Relaxed surfaces of MgZnTe2 (I-42d)

Miller indices refer to the conventional cell with roughly a = 6.2 Å, c = 12.4 Å. A slab's termination, or an adsorbate's site, needn't be the most stable one. Unless it was free, the lattice is the bulk crystal's, which may come from another functional.

A (110) slab (6 Mg, 12 Te and 6 Zn atoms), relaxed in r2SCAN+rVV10:
24
Lattice="7.6388 0 0 -2.4629 7.2309 0 0 0 25.601" pbc="T T F"
Te -1.258 6.281 6.967
Te 3.856 2.838 7.115
Mg 3.543 0.198 7.777
Zn 6.119 3.869 7.807
Zn 2.687 3.537 9.35
Mg -2.382 7.156 9.334
Te 0.151 2.713 9.416
Te 2.669 6.183 9.622
Te 3.868 2.585 11.56
Mg -1.16 3.549 11.739
Te -1.091 6.342 11.703
Zn 1.43 7.17 11.761
Zn -2.389 7.17 13.84
Mg 2.66 3.549 13.862
Te 2.728 6.342 13.898
Te 0.048 2.585 14.041
Te -1.151 6.183 15.979
Te 3.971 2.713 16.185
Zn -1.132 3.537 16.251
Mg 1.437 7.156 16.267
Mg 7.362 0.198 17.824
Zn 2.3 3.869 17.794
Te 0.036 2.838 18.486
Te 2.562 6.281 18.634

A (102) slab (10 Mg, 20 Te and 10 Zn atoms), relaxed in r2SCAN+rVV10:
40
Lattice="6.2879 0 0 0 17.6772 0 0 0 23.3223" pbc="T T F"
Te 4.719 2.333 6.992
Te 4.55 15.449 7.031
Te 4.809 6.613 7.06
Te 4.641 10.888 7.131
Mg 5.943 0.008 7.707
Mg 5.943 13.211 7.714
Zn 5.934 4.435 7.828
Zn 5.945 8.785 7.835
Zn 3.314 15.429 9.345
Mg 3.292 2.199 9.361
Mg 3.285 6.607 9.378
Te 1.691 8.889 9.422
Zn 3.287 11.022 9.372
Te 1.803 13.228 9.418
Te 1.592 4.401 9.526
Te 1.722 17.567 9.497
Mg 0.115 13.204 11.629
Te 4.804 15.497 11.565
Zn 0.118 17.625 11.604
Te 4.92 2.156 11.661
Zn 0.118 4.364 11.718
Mg 0.115 8.784 11.694
Te 4.684 10.994 11.661
Te 4.804 6.492 11.757
Te 1.722 4.421 13.825
Te 1.592 17.587 13.797
Te 1.803 8.76 13.904
Te 1.691 13.099 13.9
Mg 3.285 15.381 13.945
Mg 3.292 2.112 13.961
Zn 3.314 6.56 13.977
Zn 3.287 10.967 13.95
Zn 5.945 13.203 15.487
Zn 5.934 17.554 15.494
Mg 5.943 4.303 15.615
Mg 5.943 8.778 15.609
Te 4.641 11.101 16.191
Te 4.719 1.978 16.33
Te 4.55 6.54 16.291
Te 4.809 15.376 16.262

A (100) slab (8 Mg, 16 Te and 8 Zn atoms), relaxed in r2SCAN+rVV10:
32
Lattice="6.2879 0 0 0 12.423 0 0 0 26.8958" pbc="T T F"
Zn 0.037 6.135 8.516
Te 1.726 7.905 8.52
Te 4.63 4.373 8.648
Te 1.788 1.768 8.742
Te 4.507 10.782 8.662
Mg 6.282 0.051 9.691
Zn 3.154 0.025 10.181
Zn 0.098 3.142 10.233
Mg 3.121 6.163 10.221
Mg 6.206 9.228 10.221
Te 4.805 1.519 11.794
Te 1.609 10.904 11.819
Te 1.402 4.723 11.906
Te 4.674 7.694 11.977
Mg 3.149 3.156 13.345
Zn 3.113 9.275 13.385
Zn 6.257 6.253 13.511
Mg 0.005 12.373 13.551
Te 1.53 7.834 14.918
Te 4.546 10.806 14.99
Te 1.661 1.587 15.102
Te 4.753 4.625 15.077
Zn 0.01 3.081 16.715
Mg 3.062 6.3 16.675
Mg 6.265 9.366 16.675
Zn 3.242 12.387 16.663
Mg 3.138 3.054 17.205
Te 4.932 1.338 18.154
Te 1.363 4.747 18.234
Te 1.486 11.155 18.248
Te 4.87 7.624 18.376
Zn 3.181 9.394 18.38

A (103) slab (12 Mg, 24 Te and 12 Zn atoms), relaxed in r2SCAN+rVV10 with the first 18 atoms held:
48
Lattice="11.7229 0 0 3.3727 12.1151 0 0 0 24.6952" pbc="T T F"
Mg 9.153 3.979 10.618
Mg 10.839 10.037 10.618
Te 11.693 5.025 11.051
Te 13.38 11.083 11.051
Mg 1.605 2.817 11.483
Mg 3.291 8.874 11.483
Te 4.208 3.724 11.851
Te 5.894 9.781 11.851
Zn 5.78 1.654 12.348
Zn 7.466 7.712 12.348
Te 8.258 2.475 12.78
Te 9.944 8.533 12.78
Zn 9.955 0.492 13.212
Zn 11.641 6.55 13.212
Te 0.647 1.452 13.709
Te 2.334 7.509 13.709
Mg 4.094 5.387 14.077
Mg 5.78 11.445 14.077
Te 6.877 10.208 7.321
Te 4.931 3.429 7.452
Mg 3.979 0.865 7.919
Te 9.446 2.595 8.226
Te 11.024 8.558 8.287
Mg 8.334 8.185 8.555
Mg 6.867 2.05 8.706
Te 3.361 7.256 9.182
Te 1.528 1.168 9.265
Zn 10.711 0.737 9.356
Zn 12.575 6.851 9.403
Zn 4.771 5.065 9.595
Zn 6.152 10.989 9.637
Te 7.318 6.113 10.158
Te 5.677 0.068 10.251
Te 6.592 6.517 14.488
Te 5.058 0.347 14.55
Mg 8.389 4.468 15.036
Zn 12.628 3.55 15.224
Mg 10.02 9.914 15.187
Zn 2.943 9.42 15.286
Te 12.613 11.098 15.302
Mg 7.681 1.164 15.447
Te 10.924 5.409 15.469
Zn 5.026 2.537 16.108
Zn 6.97 8.496 16.208
Te 3.112 4.146 16.381
Te 5.019 10.211 16.437
Te 7.286 3.098 17.208
Te 9.072 8.923 17.446
